Relaxed structures from a DFT study of gaseous MoCl5(NHMe2); name: pentachloro(dimethylamine)molybdenum

They can include metastable forms and fragments. An ion may have rearranged or come apart. Learned potentials proposed many of the starting structures.

The neutral form of MoCl5(NHMe2) (2 C, 5 Cl, 7 H, 1 Mo and 1 N atoms, doublet), relaxed in ωB97X-D3(BJ):
16
pbc="F F F"
Mo -1.716 0.289 -0.558
Cl -0.719 -0.101 -2.572
Cl -3.783 0.649 -1.226
Cl -2.138 0.527 1.696
Cl -1.788 -1.976 -0.299
Cl -1.036 2.489 -0.681
C 0.756 -1.02 1.174
N 0.438 0.154 0.333
C 1.573 0.445 -0.57
H 1.691 -0.841 1.728
H -0.062 -1.205 1.878
H 0.88 -1.899 0.529
H 0.341 0.952 0.957
H 1.357 1.342 -1.161
H 1.718 -0.405 -1.248
H 2.49 0.6 0.02

The cation of MoCl5(NHMe2) (2 C, 5 Cl, 7 H, 1 Mo and 1 N atoms, charge +1, singlet), relaxed in ωB97X-D3(BJ):
16
pbc="F F F"
Mo -1.735 0.285 -0.524
Cl -2.227 -0.13 1.628
Cl -3.784 0.573 -1.193
Cl -0.695 0.613 -2.464
Cl -1.325 2.426 0.014
Cl -1.573 -1.906 -0.882
C 0.833 -1.243 0.873
N 0.415 0.097 0.383
C 1.534 0.721 -0.37
H 1.74 -1.14 1.487
H 0.037 -1.691 1.479
H 1.053 -1.891 0.016
H 0.275 0.671 1.211
H 1.262 1.735 -0.685
H 1.765 0.11 -1.251
H 2.424 0.77 0.275

The anion of MoCl5(NHMe2) (2 C, 5 Cl, 7 H, 1 Mo and 1 N atoms, charge -1, triplet), relaxed in ωB97X-D3(BJ):
16
pbc="F F F"
Mo -1.757 -0.12 0.081
Cl -1.532 -0.74 2.382
Cl -1.815 0.561 -2.215
Cl -4.033 -0.325 0.147
Cl -1.619 2.135 0.774
Cl -1.152 -2.301 -0.448
C 1.243 -0.42 -1.185
N 0.496 0.317 -0.153
C 1.245 0.361 1.113
H 0.648 -0.456 -2.105
H 1.419 -1.445 -0.837
H 2.214 0.073 -1.378
H 0.365 1.271 -0.482
H 0.717 1.003 1.826
H 1.288 -0.653 1.534
H 2.271 0.739 0.946

The cation of MoCl4(NHMe2) (2 C, 4 Cl, 7 H, 1 Mo and 1 N atoms, charge +1, doublet), relaxed in ωB97X-D3(BJ):
15
pbc="F F F"
Mo -1.244 0.728 1.158
Cl -1.931 -1.282 1.686
Cl 0.367 1.335 2.509
Cl -2.857 1.81 2.211
Cl -1.616 1.67 -0.78
C 1.489 0.516 -0.5
N 0.393 -0.352 0.01
C -0.084 -1.253 -1.075
H 1.092 1.171 -1.285
H 2.292 -0.104 -0.926
H 1.898 1.128 0.313
H 0.802 -0.95 0.728
H -0.507 -0.644 -1.884
H -0.851 -1.936 -0.692
H 0.757 -1.838 -1.473

The anion of MoCl4(NHMe2) (2 C, 4 Cl, 7 H, 1 Mo and 1 N atoms, charge -1, quartet), relaxed in ωB97X-D3(BJ):
15
pbc="F F F"
Mo -0.661 1.234 1.128
Cl -2.061 -0.381 2.077
Cl 1.265 0.856 2.552
Cl -1.178 3.314 2.115
Cl -1.75 1.784 -0.947
C 1.378 0.083 -0.855
N 0.305 -0.464 -0.015
C -0.569 -1.376 -0.766
H 0.926 0.725 -1.625
H 1.96 -0.719 -1.347
H 2.052 0.683 -0.227
H 0.724 -0.955 0.771
H -1.082 -0.802 -1.549
H -1.325 -1.785 -0.086
H 0.015 -2.195 -1.225
